Relaxed surfaces of La6HfPbO12 (R-3)

Miller indices refer to the conventional cell with roughly a = 10.2 Å, c = 11.6 Å. A slab's termination, or an adsorbate's site, needn't be the most stable one. Unless it was free, the lattice is the bulk crystal's, which may come from another functional.

A (02-21) slab (6 Hf, 36 La, 72 O and 6 Pb atoms), relaxed in r2SCAN+rVV10:
120
Lattice="9.7057 0 0 -1.154 17.4262 0 0 0 28.0835" pbc="T T F"
Pb 4.035 14.78 7.917
O 4.485 4.002 8.533
O 7.27 7.023 8.601
O 8.682 13.033 8.627
O 2.19 15.403 8.729
La 7.977 0.32 8.822
La 2.468 9.005 8.776
La 6.097 11.652 8.915
La 1.914 3.068 8.999
O 7.861 10.3 9.133
La 5.48 6.073 9.302
O 4.994 16.268 9.258
O 3.504 1.482 9.388
O -0.041 1.733 9.414
O 1.285 10.919 9.414
La 0.053 14.877 9.428
O 0.836 7.862 9.6
O 4.232 10.472 9.574
O 4.545 13.42 9.63
O 6.698 1.883 9.68
O 3.493 7.245 9.744
O 0.45 4.518 10.018
Hf -0.505 11.619 9.966
Hf 4.942 2.867 10.084
O 7.736 16.037 10.066
La 8.307 8.198 10.164
La 2.995 17.005 10.495
O 3.123 3.907 10.847
O 7.074 12.558 10.777
La 8.371 3.283 10.946
O 6.172 4.342 10.947
La 2.846 12.029 10.855
La 1.712 6.133 10.984
O 0.578 13.151 10.983
La 6.001 14.745 10.993
O 6.339 7.367 11.309
O 1.052 16.045 11.326
O 8.937 10.517 11.714
O 4.691 1.68 11.87
Pb 4.578 8.781 11.925
Pb 0.415 0.246 12.007
O -0.017 7.294 12.361
O 4.407 16.064 12.374
O 2.513 10.458 12.548
O 8.117 1.601 12.679
La 6.434 5.752 12.994
La 7.398 11.84 12.984
O 3.193 13.345 12.951
La 0.975 14.453 13.038
La 3.193 3.212 13.063
O 8.599 4.547 13.056
O 5.543 10.437 13.281
O 1.868 5.331 13.36
La 0.57 9.44 13.388
O 6.123 14.007 13.364
O 1.36 1.82 13.48
La 6.11 0.771 13.57
O 4.901 7.513 13.905
O -0.491 16.268 13.873
Hf 0 6.048 14.042
Hf 4.276 14.762 14.042
O 4.805 4.584 14.179
O -0.663 13.255 14.21
La 3.596 11.326 14.513
O 8.346 10.277 14.604
La 9.136 2.657 14.696
O 7.837 6.766 14.724
O 2.428 15.516 14.72
O 4.162 1.66 14.802
O 1.107 7.55 15.028
La 6.513 8.885 15.021
La 7.576 15.07 15.045
La 2.307 0.257 15.1
La 3.271 6.345 15.089
O 5.359 16.178 15.132
O 1.588 10.496 15.405
O 7.193 1.639 15.536
O 0.017 4.803 15.723
O 4.145 13.459 15.71
Pb -0.415 11.851 16.076
Pb 5.127 3.315 16.158
O 5.015 10.416 16.214
O 0.769 1.58 16.37
O 3.367 4.73 16.774
O 7.5 13.478 16.757
La 7.993 5.964 17.099
O 3.534 7.755 17.136
La 1.335 8.814 17.138
La 2.55 14.779 17.09
O 7.974 16.372 17.1
La 6.86 0.068 17.228
O 6.582 8.19 17.237
O 1.477 16.966 17.307
La 5.557 12.518 17.588
La 1.399 3.899 17.919
Hf 4.763 9.23 18
O 0.815 13.486 18.017
Hf 0.505 0.478 18.117
O -0.45 7.579 18.065
O 6.213 4.852 18.339
O 3.008 10.213 18.404
O 5.474 1.625 18.509
O 8.87 4.235 18.484
O 4.007 16.103 18.454
O 8.42 1.178 18.67
O 0.041 10.364 18.669
O 6.202 10.615 18.696
La 8.499 14.646 18.656
La 4.226 6.024 18.782
O 3.557 13.255 18.826
O 1.845 1.797 18.951
La 7.792 9.029 19.084
La 3.608 0.445 19.168
La 7.238 3.092 19.308
La 1.728 11.777 19.261
O 6.361 14.12 19.354
O 2.435 5.074 19.482
O -0.131 16.49 19.456
O 5.221 8.095 19.551
Pb 4.516 14.743 20.166

A (21-31) slab (4 Hf, 24 La, 48 O and 4 Pb atoms), relaxed in r2SCAN+rVV10 with the first 31 atoms held:
80
Lattice="7.064 0 0 -1.1892 15.3912 0 0 0 28.426" pbc="T T F"
La 3.294 5.391 12.005
La 0.772 8.227 11.977
Pb 3.136 1.136 12.153
La 4.31 9.436 12.33
La 1.788 12.271 12.302
O -0.701 12.551 12.505
La 5.173 14.716 12.543
O 2.874 14.269 12.841
O 2.009 9.992 12.879
O 0.765 1.072 13.051
O 1.21 6.111 13.261
O 5.864 7.726 13.38
Hf 6.271 5.695 13.767
O 6.678 3.664 14.154
O 4.268 5.279 14.272
O 4.714 10.319 14.482
O 3.469 1.398 14.654
O 1.416 12.513 14.692
La -0.884 12.066 14.99
O 4.99 14.231 15.028
La 1.169 1.955 15.203
La 2.502 14.511 15.231
Pb 2.343 10.255 15.38
La 2.184 5.999 15.529
La 4.706 3.164 15.556
O -0.305 6.279 15.732
La 5.569 8.444 15.769
O 2.405 3.721 16.106
O 3.27 7.997 16.068
O -0.028 10.191 16.277
O 0.417 15.231 16.487
O 4.336 2.221 8.117
O 2.525 13.813 8.164
O 5.054 7.61 8.336
O 1.851 9.706 8.416
La -0.462 9.234 8.666
O 5.371 11.335 8.667
Pb 2.841 7.407 8.843
La 2.985 11.581 8.785
La 0.421 14.279 8.769
La 4.872 0.39 9.069
La 2.547 3.189 9.126
La 5.962 5.596 9.388
O 0.264 3.702 9.472
O 2.536 0.669 9.707
O 3.665 5.143 9.664
O 0.307 7.371 9.918
O 0.826 12.378 10.034
O 5.523 13.986 10.103
Hf 5.846 11.966 10.564
O -0.769 9.956 10.99
O 3.853 11.571 11.06
O 5.502 1.183 11.208
O 3.092 7.706 11.199
O 2.319 3.34 11.521
La -0.079 2.954 11.721
O 5.767 5.132 11.798
O 6.221 1.416 16.577
Hf 5.461 14.798 16.986
O 5.854 12.761 17.396
O 3.468 14.38 17.508
O 5.113 3.985 17.685
O 2.738 10.643 17.823
O 1.784 6.333 17.891
O 5.314 8.032 18.124
La 6.601 5.652 18.342
La 2.845 8.255 18.351
La 0.437 11.274 18.409
Pb 2.734 3.907 18.699
La 1.327 15.166 18.724
La 3.912 12.268 18.842
O 0.124 0.004 18.877
La 5.944 2.066 18.882
O 0.494 3.629 19.043
O 3.582 1.724 19.082
O 0.869 9.078 19.38
O 1.752 12.935 19.367
Hf 6.111 8.622 19.811
O 5.365 10.521 19.791
O 6.049 6.801 20.415

A (21-34) slab (5 Hf, 30 La, 60 O and 5 Pb atoms), relaxed in r2SCAN+rVV10:
100
Lattice="7.064 0 0 0.7928 22.6976 0 0 0 25.4107" pbc="T T F"
La 4.717 3.572 7.887
O 2.632 3.779 8.014
O 4.54 11.528 7.966
Pb 2.406 0.195 8.147
La 7.146 7.439 8.146
O 6.417 5.306 8.321
O 2.236 7.943 8.253
La 3.593 13.861 8.295
O 5.966 13.912 8.275
O 1.055 22.053 8.261
La 2.594 10.279 8.537
O 1.415 12.38 8.54
Hf 6.447 11.989 8.583
O 7.058 9.9 8.674
O 3.986 16.041 8.684
O 6.726 18.543 8.655
O 4.605 1.712 9.025
La 6.305 16.316 8.985
O 3.695 20.932 8.991
La 1.456 19.952 9.106
La 6.376 0.604 9.935
O 4.294 4.782 10.094
O 5.808 7.339 10.065
La 5.044 19.525 10.139
O 1.716 0.97 10.216
La 2.192 3.335 10.209
La 3.302 6.953 10.177
Hf 6.282 5.206 10.42
O 3.572 9.457 10.373
O 6.283 12.009 10.545
O 3.388 13.499 10.482
O 0.804 15.606 10.625
O 6.795 3.257 10.654
O 1.201 5.846 10.661
O 7.007 20.883 10.67
O 2.776 18.718 10.799
La 5.907 9.582 10.894
Pb 3.257 16.476 10.963
O 5.512 17.283 10.991
La 1.13 13.414 11.193
La 2.844 0.237 12.228
O 5.349 0.437 12.214
O 3.253 2.562 12.167
La 4.619 12.901 12.347
O 4.647 20.657 12.353
O 5.972 5.415 12.476
O 3.145 7.266 12.504
O 0.397 8.951 12.507
La 7.053 16.751 12.649
Pb 2.739 9.809 12.705
Hf 6.668 21.157 12.705
La 5.49 2.866 12.762
O 5.082 10.666 12.903
O 2.333 12.351 12.907
O 6.571 14.202 12.935
La 0.859 6.716 13.064
O 1.624 21.658 13.057
O 2.225 17.055 13.243
O 7.194 19.18 13.197
La 2.635 19.381 13.182
La 4.349 6.203 14.218
O 7.03 2.334 14.419
Pb 2.221 3.141 14.447
La 6.635 10.036 14.517
O 2.703 0.899 14.612
O 4.278 13.771 14.749
O 6.328 21.431 14.741
O 4.674 4.011 14.786
O 5.747 16.36 14.756
O 2.091 6.118 14.929
O 6.259 7.608 14.866
O 1.906 10.16 15.037
Hf 6.26 14.412 14.991
La 2.177 12.665 15.233
La 3.286 16.282 15.202
O 3.763 18.647 15.195
La 0.435 0.092 15.272
O 6.734 12.278 15.346
O 1.184 14.835 15.317
La 6.167 19.013 15.476
La 4.815 22.363 16.305
La 6.237 3.301 16.426
O 0.874 17.906 16.385
O 2.576 21.383 16.42
O 1.492 3.576 16.727
O 5.485 9.718 16.737
O 5.817 1.075 16.756
Hf 6.096 7.629 16.827
O 4.063 7.238 16.871
La 2.885 9.338 16.874
O 6.577 5.705 17.136
La 1.886 5.756 17.115
O 6.125 14.312 17.089
O 5.216 20.262 17.149
O 3.243 11.675 17.158
La 5.396 12.178 17.265
Pb 3.072 19.422 17.264
O 0.939 8.089 17.445
O 2.846 15.838 17.396
La 0.762 16.045 17.524

A (10-11) slab (2 Hf, 12 La, 24 O and 2 Pb atoms), relaxed in r2SCAN+rVV10 with the first 16 atoms held:
40
Lattice="7.064 0 0 -0.3964 7.0529 0 0 0 28.9842" pbc="T T F"
O 0.814 6.816 11.85
Hf 5.875 6.214 12.109
O 3.872 5.613 12.369
La 4.31 3.145 12.543
O 5.864 1.145 12.694
O 2.009 3.388 13.286
La 1.788 5.679 13.815
O 6.363 5.834 14.124
O 4.714 2.946 14.86
La 5.569 0.689 15.148
O 3.27 0.156 15.208
Pb 2.343 2.478 15.63
La 6.18 4.267 16.111
O 1.416 4.801 16.051
O -0.028 2.011 16.399
O 4.99 6.175 17.135
O 5.051 3.202 8.122
La 5.827 1.087 8.209
O 3.741 0.546 8.283
Pb 2.767 2.777 8.532
La 6.588 4.502 9.248
O 1.759 4.868 9.382
O 0.235 2.26 9.47
O 5.419 6.521 10.072
La 2.847 6.614 10.313
O 3.079 2.078 10.744
O 6.284 4.204 11.582
La 0.818 2.194 11.697
La 2.522 6.331 17.422
O 2.697 1.605 17.982
O 5.776 3.753 18.486
La 0.345 1.8 18.715
O 0.429 6.357 18.906
Hf 5.401 5.83 19.227
O 3.41 5.18 19.424
La 3.931 2.679 19.529
O 5.426 0.769 19.594
O 1.671 2.979 20.332
La 1.232 5.103 20.734
O 6.121 5.103 20.952

A (12-32) slab (4 Hf, 24 La, 48 O and 4 Pb atoms), relaxed in r2SCAN+rVV10 with the first 38 atoms held:
80
Lattice="9.7057 0 0 -0.577 12.4487 0 0 0 28.3687" pbc="T T F"
La 2.152 0.053 11.826
O 3.758 4.362 11.839
O 9.314 7.831 11.797
O 0.008 1.195 12.277
O 2.978 10.564 12.253
O 6.739 0.503 12.357
O 6.295 7.312 12.574
La 5.355 2.607 12.668
Pb 8.263 5.721 12.733
Hf 7.975 11.945 12.733
La 1.466 8.835 12.798
O 0.526 4.13 12.891
O 0.082 10.939 13.108
O 3.842 0.878 13.212
O 6.813 10.247 13.188
O 3.063 7.08 13.626
La 4.669 11.389 13.64
O 7.213 3.611 13.669
La 2.494 4.707 14.012
La 9.18 2.501 14.356
O 8.611 0.128 14.742
O 4.461 3.597 14.7
La 6.427 8.268 14.729
O 7.831 6.331 15.156
O 4.284 9.41 15.181
O 1.309 8.718 15.261
O 1.442 3.078 15.477
Pb 3.41 1.488 15.636
Hf 3.122 7.712 15.636
La -0.075 10.823 15.571
La 6.319 4.601 15.701
O 4.802 12.345 15.794
O 4.935 6.705 16.011
O 1.96 6.014 16.091
O 8.118 9.093 16.116
O 7.915 2.847 16.529
La -0.184 7.156 16.543
O 1.783 11.826 16.572
O 4.16 2.967 8.118
La 3.336 0.85 8.422
La 6.78 4.074 8.976
O 4.563 12.082 9.002
O 8.301 2.333 9.257
O 4.996 5.385 9.583
O 1.827 4.828 9.666
O 1.689 11.788 9.678
Hf 3.619 3.861 9.842
Pb 3.417 10.026 9.754
La 0.602 6.703 9.876
La 6.985 0.551 9.967
O 8.588 5.138 10.109
O 2.506 2.116 10.282
O 5.643 2.687 10.349
O 5.248 8.795 10.37
La 0.308 3.123 10.689
O 2.288 7.811 10.777
O 7.821 11.31 10.79
La 7.273 9.053 11.204
La 4.363 6.802 11.403
La 7.311 0.407 16.966
La 3.823 10.604 17.165
O 3.275 8.348 17.578
O 8.809 11.847 17.592
La 1.659 4.086 17.68
O 6.03 4.521 18.02
O 5.848 10.863 17.999
O 9.167 5.092 18.086
O 3.086 2.07 18.259
La 4.689 6.657 18.402
La 1.365 0.505 18.492
Hf 8.055 3.347 18.527
Pb 7.679 9.631 18.615
O 0.141 2.38 18.702
O -0.298 7.869 18.691
O 6.677 1.824 18.786
O 3.372 4.876 19.111
La 4.893 3.135 19.393
O 6.533 7.575 19.367
La 8.337 6.359 19.946
O 7.513 4.242 20.251

A (10-11) slab (4 Hf, 24 La, 48 O and 4 Pb atoms), relaxed in r2SCAN+rVV10:
80
Lattice="7.064 0 0 0.7928 14.1058 0 0 0 29.7209" pbc="T T F"
Pb 4.207 10.793 7.902
O 6.313 4.619 8.273
La 5.541 6.614 8.35
O 6.381 11.058 8.396
O 4.111 12.88 8.514
O 3.47 6.317 8.706
La 6.354 13.377 8.741
O 7.012 0.907 9.423
O 7.295 7.876 9.451
La 0.347 3.312 9.62
La 0.815 10.013 9.785
O 3.181 10.436 9.873
O 2.548 3.417 10.211
O 4.696 0.011 10.809
La 2.959 5.716 10.766
O 0.797 12.483 10.842
La 3.352 12.786 10.785
O 5.048 7.081 10.938
O 0.469 5.361 11.174
Hf 6.71 0.489 11.433
Hf 7.018 7.33 11.426
La 3.666 2.177 11.717
O 6.19 2.447 11.658
O 6.58 9.462 11.693
La 4.111 9.144 11.762
O 1.631 0.634 11.946
O 1.965 7.871 11.859
O 4.38 11.485 12.373
O 4.046 4.397 12.555
La 6.687 11.595 12.984
La 6.348 4.469 13.111
O 7.095 14.026 13.382
O 6.709 6.924 13.463
O 3.456 1.76 14.064
O 3.89 8.79 14.068
La 1.193 1.018 14.423
La 1.57 8.125 14.355
O 1.173 10.486 14.357
O 0.776 3.328 14.52
Pb 3.169 4.156 14.832
Pb 3.499 11.208 14.889
O 5.892 12.035 15.201
La 4.682 0.24 15.298
O 5.495 4.878 15.364
La 5.098 7.239 15.366
O 2.777 6.573 15.653
O 3.211 13.604 15.657
O 6.636 1.337 16.339
O 7.023 8.439 16.258
La 7.384 10.894 16.61
La 7.045 3.768 16.737
O 2.622 10.967 17.166
O 2.288 3.879 17.348
O 4.244 0.624 17.775
O 4.703 7.493 17.862
O 7.152 5.902 18.028
La 2.557 6.219 17.959
La 3.001 13.187 18.004
O 7.542 12.917 18.063
Hf 6.229 0.769 18.288
Hf 6.714 8.034 18.295
O 6.199 10.003 18.547
O 1.619 8.282 18.783
O 1.178 1.247 18.912
La 3.315 2.577 18.935
O 5.87 2.881 18.879
La 3.709 9.648 18.955
O 4.12 11.947 19.51
O 3.486 4.927 19.848
La 5.853 5.35 19.936
La 6.32 12.052 20.101
O 5.927 0.351 20.298
O 6.437 7.487 20.27
La 0.313 1.987 20.98
O 3.198 9.047 21.015
O 2.556 2.484 21.206
O 0.287 4.306 21.325
La 1.127 8.749 21.371
O 7.418 10.745 21.448
Pb 2.46 4.571 21.819

A (10-10) slab (4 Hf, 24 La, 48 O and 4 Pb atoms), relaxed in r2SCAN+rVV10:
80
Lattice="10.2665 0 0 0 11.5283 0 0 0 27.3404" pbc="T T F"
O 4.056 2.573 8.171
O 0.25 7.131 8.424
La 1.176 9.237 8.411
O 9.988 10.868 8.396
O 9.268 4.442 8.465
La 9.073 2.219 8.711
La 8.109 6.391 8.888
O 7.33 8.516 9.219
O 6.846 2.658 9.325
Pb 5.258 9.512 9.321
Hf 5.056 3.686 9.398
La 2.666 1.395 9.527
O 2.805 10.568 9.501
O 3.459 5.067 9.579
La 1.019 5.227 9.565
O 0.841 2.784 9.657
La 8.679 10.137 10.228
O 6.232 5.339 10.314
O 8.809 0.911 10.679
O 0.566 9.06 10.697
O 4.482 2.575 10.923
O 9.241 6.33 10.907
O 6.323 10.687 10.935
O 4.369 8.567 11.187
La 6.641 1.475 11.403
La 4.152 6.207 11.466
O 1.674 6.464 11.816
La 2.535 10.048 11.831
O 2.254 0.819 11.877
Pb 10.227 2.06 12.23
Hf 0.014 7.654 12.15
La 7.683 5.305 12.436
O 8.572 8.947 12.477
O 7.98 3.029 12.57
La 6.103 9.134 12.825
La 3.505 2.328 13.219
O 3.686 4.647 13.188
O 5.923 6.824 13.176
O 1.031 8.949 13.517
O 5.727 1.325 13.676
O 9.673 6.361 13.664
O 4.102 10.265 13.823
La 1.628 5.358 14.121
O 9.477 0.861 14.164
O 1.448 3.038 14.153
La 9.296 10.08 14.515
O 7.419 4.656 14.77
La 7.717 2.381 14.905
O 6.828 10.267 14.863
Pb 5.173 5.625 15.111
Hf 5.12 0.031 15.19
O 3.459 1.221 15.525
O 2.88 6.866 15.463
La 2.598 9.166 15.509
La 0.981 1.478 15.874
La 8.759 6.21 15.938
O 0.765 10.647 16.153
O 6.159 1.356 16.433
O 0.652 5.11 16.417
O 9.077 8.527 16.405
O 4.568 10.153 16.644
O 6.591 6.775 16.662
O 9.168 2.347 17.027
La 6.721 9.077 17.113
O 4.292 4.902 17.684
La 4.114 2.459 17.775
O 1.674 2.618 17.761
La 2.468 6.29 17.813
O 2.328 8.646 17.839
Hf 0.078 3.999 17.943
O 8.554 5.027 18.015
Pb 10.142 9.702 18.019
O 8.07 10.697 18.121
La 7.29 1.295 18.453
La 6.327 5.467 18.629
O 4.884 0.555 18.916
O 6.132 3.244 18.876
O 5.411 8.346 18.944
La 3.958 9.977 18.929
O 1.078 5.112 19.17

A (10-11) slab (3 Hf, 18 La, 36 O and 3 Pb atoms), relaxed in r2SCAN+rVV10 with the first 25 atoms held:
60
Lattice="7.064 0 0 -0.3964 7.0529 0 0 0 36.0247" pbc="T T F"
La 1.788 5.679 13.815
O 6.363 5.834 14.124
O 4.714 2.946 14.86
La 5.569 0.689 15.148
O 3.27 0.156 15.208
Pb 2.343 2.478 15.63
La 6.18 4.267 16.111
O 1.416 4.801 16.051
O -0.028 2.011 16.399
O 4.99 6.175 17.135
La 2.502 6.331 17.444
O 2.677 1.568 17.973
O 5.885 3.812 18.565
La 0.376 1.812 18.716
O 0.417 6.396 18.89
Hf 5.478 5.795 19.15
O 3.476 5.194 19.409
La 3.914 2.726 19.583
O 5.468 0.725 19.735
O 1.613 2.969 20.327
La 1.391 5.259 20.856
O 5.967 5.415 21.164
O 4.317 2.526 21.901
La 5.173 0.27 22.188
O 2.477 6.789 22.249
La 5.804 1.086 8.229
O 5.017 3.2 8.156
O 3.716 0.534 8.289
Pb 2.739 2.767 8.524
La 6.569 4.502 9.268
O 1.747 4.849 9.411
O 0.21 2.257 9.491
O 5.4 6.523 10.083
La 2.827 6.606 10.32
O 3.053 2.066 10.73
O 6.282 4.209 11.592
La 0.812 2.201 11.713
O 0.802 6.834 11.884
Hf 5.844 6.231 12.132
O 3.873 5.599 12.379
La 4.297 3.121 12.506
O 5.834 1.137 12.693
O 2.052 3.372 13.296
Pb 1.938 2.082 22.654
O 1.031 4.381 23.096
La 5.767 3.852 23.175
O 6.658 1.567 23.451
O 4.559 5.717 24.162
La 2.115 5.922 24.461
O 2.292 1.194 25.031
O 5.376 3.327 25.534
La -0.055 1.375 25.762
O 0.011 5.93 25.939
Hf 4.987 5.406 26.27
O 2.997 4.756 26.468
O 5.012 0.342 26.621
La 3.522 2.258 26.577
O 1.263 2.555 27.387
La 0.82 4.68 27.77
O 5.707 4.688 27.995

A (02-21) slab (10 Hf, 60 La, 120 O and 10 Pb atoms), relaxed in r2SCAN+rVV10 with the first 74 atoms held:
200
Lattice="9.7057 0 0 -1.154 17.4262 0 0 0 36.3791" pbc="T T F"
O 4.091 1.527 14.53
O 8.367 10.24 14.53
La 9.078 2.675 14.571
La 3.648 11.388 14.571
O 7.893 6.872 14.731
O 2.463 15.585 14.731
O 1.162 7.498 15.037
O 5.438 16.211 15.037
La 2.233 0.247 15.139
La 3.306 6.271 15.082
La 6.509 8.96 15.139
La 7.581 14.984 15.082
O 7.11 1.757 15.436
O 1.68 10.47 15.436
O -0.059 4.783 15.726
O 4.217 13.497 15.726
Pb 5.141 3.204 16.116
Pb -0.289 11.917 16.116
O 0.636 1.625 16.505
O 4.912 10.338 16.505
O 3.173 4.651 16.795
O 7.449 13.364 16.795
La 6.977 0.137 17.149
La 8.05 6.161 17.092
La 1.547 8.851 17.149
La 2.62 14.874 17.092
O 3.691 7.623 17.194
O 7.967 16.336 17.194
O 6.666 8.249 17.5
O 1.236 16.962 17.5
La 1.205 3.733 17.66
O 6.192 4.881 17.701
La 5.481 12.447 17.66
O 0.762 13.594 17.701
Hf 0.577 0.36 18.19
O 5.573 1.822 18.197
O -0.143 7.611 18.182
Hf 4.853 9.073 18.19
O 0.143 10.535 18.197
O 4.132 16.324 18.182
O 8.944 4.551 18.678
La 4.225 5.699 18.719
O 3.514 13.264 18.678
La 8.501 14.412 18.719
O 8.47 1.183 18.879
O 3.04 9.896 18.879
La 3.883 0.582 19.23
O 1.739 1.809 19.185
La 8.158 9.295 19.23
O 6.015 10.522 19.185
La 7.086 3.271 19.287
La 1.656 11.984 19.287
O 2.257 4.781 19.584
O 6.533 13.494 19.584
O 4.794 7.808 19.874
O -0.636 16.521 19.874
Pb 0.289 6.228 20.263
Pb 4.564 14.941 20.263
O 5.489 4.649 20.653
O 0.059 13.362 20.653
O 8.026 7.675 20.943
O 2.596 16.389 20.943
La 8.627 0.472 21.24
La 3.197 9.186 21.24
O 4.268 1.934 21.342
La 2.124 3.162 21.297
O 8.544 10.647 21.342
La 6.4 11.875 21.297
O 7.243 2.56 21.648
O 1.813 11.273 21.648
La 6.058 6.758 21.808
O 1.339 7.905 21.849
La 0.628 15.471 21.808
O 5.615 16.619 21.849
Pb 4.043 14.768 7.91
O 4.429 4.127 8.511
O 7.23 7.073 8.589
O 8.684 13.031 8.628
O 2.187 15.402 8.696
La 7.973 0.325 8.809
La 2.501 9.011 8.836
La 1.874 3.071 8.949
La 6.126 11.661 8.907
O 7.889 10.299 9.129
O 5 16.28 9.237
O 3.522 1.506 9.259
O -0.044 1.722 9.435
La 5.466 6.141 9.354
O 1.306 10.89 9.44
La 0.053 14.876 9.414
O 6.699 1.972 9.535
O 0.866 7.771 9.508
O 4.253 10.496 9.578
O 4.549 13.425 9.635
Hf 4.926 2.899 9.987
O 0.412 4.532 9.961
Hf -0.484 11.617 9.973
O 3.538 7.381 10.061
La 8.36 8.193 10.132
O 7.741 16.052 10.074
La 2.983 17.029 10.424
O 3.059 3.866 10.791
O 7.082 12.534 10.774
La 8.329 3.328 10.876
O 6.124 4.371 10.923
La 2.864 12.036 10.888
La 1.71 6.098 10.997
O 0.612 13.163 10.964
La 6.008 14.738 10.996
O 6.432 7.357 11.322
O 1.035 16.085 11.297
O 4.717 1.678 11.73
O 8.999 10.504 11.701
Pb 4.708 8.86 11.94
Pb 0.395 0.232 11.993
O 4.378 16.035 12.319
O 0.049 7.295 12.357
O 8.098 1.638 12.588
O 2.601 10.441 12.572
La 3.192 3.158 13.001
O 8.585 4.578 13.039
La 6.44 5.79 13.018
La 7.461 11.843 12.999
O 3.179 13.345 12.997
La 0.993 14.508 13.033
O 6.117 14.003 13.346
O 1.842 5.268 13.375
La 0.612 9.442 13.42
La 6.074 0.746 13.473
O 1.322 1.802 13.538
O 5.594 10.533 13.56
O 4.949 7.565 13.948
O -0.491 16.296 13.93
Hf 0.022 6.07 14.034
Hf 4.3 14.782 14.04
O 4.746 4.609 14.082
O -0.7 13.345 14.076
Hf 5.406 3.363 22.339
O 0.7 4.801 22.303
Hf -0.022 12.076 22.345
O 4.96 13.536 22.297
O 0.491 1.849 22.45
O 4.757 10.58 22.431
O 4.112 7.612 22.819
O 8.384 16.343 22.841
La 3.632 17.4 22.907
O 3.589 4.142 23.033
La 9.094 8.704 22.959
O 7.863 12.877 23.004
La 8.713 3.637 23.346
O 1.12 13.568 23.34
O 6.527 4.801 23.382
La 2.245 6.302 23.38
La 3.266 12.355 23.361
La 6.514 14.987 23.378
O 7.104 7.705 23.807
O 1.608 16.507 23.791
O -0.049 10.85 24.022
O 5.328 2.11 24.06
Pb 0.759 0.487 24.386
Pb 4.998 9.286 24.439
O 4.988 16.467 24.649
O 0.706 7.641 24.678
O 8.671 2.061 25.082
O 3.274 10.788 25.057
La 3.698 3.407 25.383
O 9.093 4.982 25.415
La 7.996 12.048 25.382
La 6.842 6.109 25.492
O 3.581 13.775 25.456
La 1.377 14.818 25.504
O 2.624 5.611 25.605
O 6.647 14.279 25.588
La 6.723 1.116 25.955
La 1.346 9.952 26.247
O 1.965 2.094 26.305
O 6.168 10.765 26.318
Hf 0.484 6.528 26.406
O -0.412 13.613 26.418
Hf 4.78 15.246 26.392
O 5.156 4.72 26.744
O 5.453 7.65 26.801
O 3.006 16.174 26.844
O 8.399 7.255 26.94
O 8.839 10.375 26.871
O 0.044 16.424 26.944
La -0.053 3.269 26.965
La 4.24 12.004 27.026
O 4.706 1.865 27.143
O 6.183 16.64 27.12
O 1.816 7.846 27.251
La 7.832 15.074 27.43
La 3.58 6.484 27.472
La 7.204 9.134 27.543
La 2.887 0.394 27.571
O 7.519 2.744 27.683
O 1.021 5.114 27.751
O 2.476 11.072 27.79
O 5.277 14.019 27.868
Pb 5.662 3.377 28.469

A (21-31) slab (6 Hf, 36 La, 72 O and 6 Pb atoms), relaxed in r2SCAN+rVV10 with the first 40 atoms held:
120
Lattice="7.064 0 0 -1.1892 15.3912 0 0 0 34.8785" pbc="T T F"
O 4.268 5.279 14.272
O 4.714 10.319 14.482
O 3.469 1.398 14.654
O 1.416 12.513 14.692
La -0.884 12.066 14.99
O 4.99 14.231 15.028
La 1.169 1.955 15.203
La 2.502 14.511 15.231
Pb 2.343 10.255 15.38
La 2.184 5.999 15.529
La 4.706 3.164 15.556
O -0.305 6.279 15.732
La 5.569 8.444 15.769
O 2.405 3.721 16.106
O 3.27 7.997 16.068
O -0.028 10.191 16.277
O 0.417 15.231 16.487
O 6.261 1.455 16.606
Hf 5.478 14.815 16.993
O 5.885 12.784 17.38
O 3.476 14.399 17.499
O 5.11 4.047 17.708
O 1.812 6.241 17.918
O 2.677 10.518 17.88
La 6.577 5.794 18.216
O 5.387 7.959 18.254
La 0.376 11.074 18.43
La 2.898 8.239 18.457
Pb 2.739 3.983 18.606
La 3.914 12.284 18.782
La 1.391 15.119 18.755
O 0.092 0.007 18.958
La 5.966 2.172 18.996
O 3.667 1.725 19.294
O 1.613 12.84 19.332
O 0.368 3.919 19.504
O 0.814 8.959 19.713
O 5.468 10.574 19.832
Hf 5.875 8.543 20.219
O 6.282 6.512 20.606
O 4.333 2.2 8.108
O 2.527 13.794 8.173
O 5.049 7.644 8.356
O 1.88 9.692 8.447
La -0.448 9.254 8.689
O 5.398 11.352 8.698
Pb 2.833 7.415 8.817
La 3.01 11.582 8.819
La 0.413 14.248 8.771
La 4.856 0.378 9.08
La 2.551 3.166 9.126
La 5.962 5.612 9.383
O 0.273 3.727 9.48
O 2.514 0.657 9.696
O 3.676 5.118 9.659
O 0.308 7.378 9.921
O 0.839 12.376 10.063
O 5.519 13.986 10.118
Hf 5.861 11.968 10.613
O -0.739 9.963 11.02
O 3.873 11.552 11.082
O 5.479 1.209 11.209
O 3.087 7.678 11.17
O 2.329 3.303 11.531
La -0.092 2.968 11.71
O 5.769 5.147 11.798
La 3.289 5.383 11.979
La 0.791 8.207 11.984
Pb 3.071 1.1 12.189
La 4.318 9.381 12.319
La 1.806 12.249 12.341
O -0.685 12.598 12.54
La 5.166 14.748 12.52
O 2.065 9.95 12.891
O 2.911 14.207 12.87
O 0.754 1.089 13.056
O 1.223 6.121 13.254
O 5.84 7.72 13.38
Hf 6.264 5.689 13.772
O 6.677 3.675 14.145
O 3.848 8.115 20.732
O 4.335 13.151 20.918
O 3.031 4.291 21.116
O 1.021 15.366 21.141
O 5.774 1.645 21.441
La 5.774 14.897 21.415
La 3.293 1.988 21.666
La 0.771 4.835 21.684
Pb 1.935 13.147 21.792
La 4.301 6.043 22.041
La 1.74 8.823 22.044
O 6.349 9.106 22.18
La 5.214 11.287 22.196
O 2.836 10.86 22.531
O -0.395 13.074 22.745
O 2.01 6.566 22.826
O 1.222 2.653 22.899
O 5.838 4.264 22.99
Hf 6.263 2.244 23.403
O 6.638 0.22 23.827
O 4.266 1.859 23.931
O 4.759 6.825 24.15
O 2.343 13.529 24.265
O 1.352 9.219 24.368
O 4.94 10.89 24.553
La 2.455 11.144 24.788
La 6.203 8.499 24.87
La 0.052 14.154 24.856
La 2.133 2.638 25.156
Pb 2.342 6.765 25.214
O 6.804 2.846 25.289
La 5.563 4.905 25.334
La 3.523 15.135 25.288
O 3.208 4.573 25.538
O 0.097 6.476 25.574
O 2.556 0.427 25.818
O 0.48 11.968 25.834
Hf 5.719 11.502 26.243
O 4.956 13.386 26.232
O 5.642 9.694 26.887
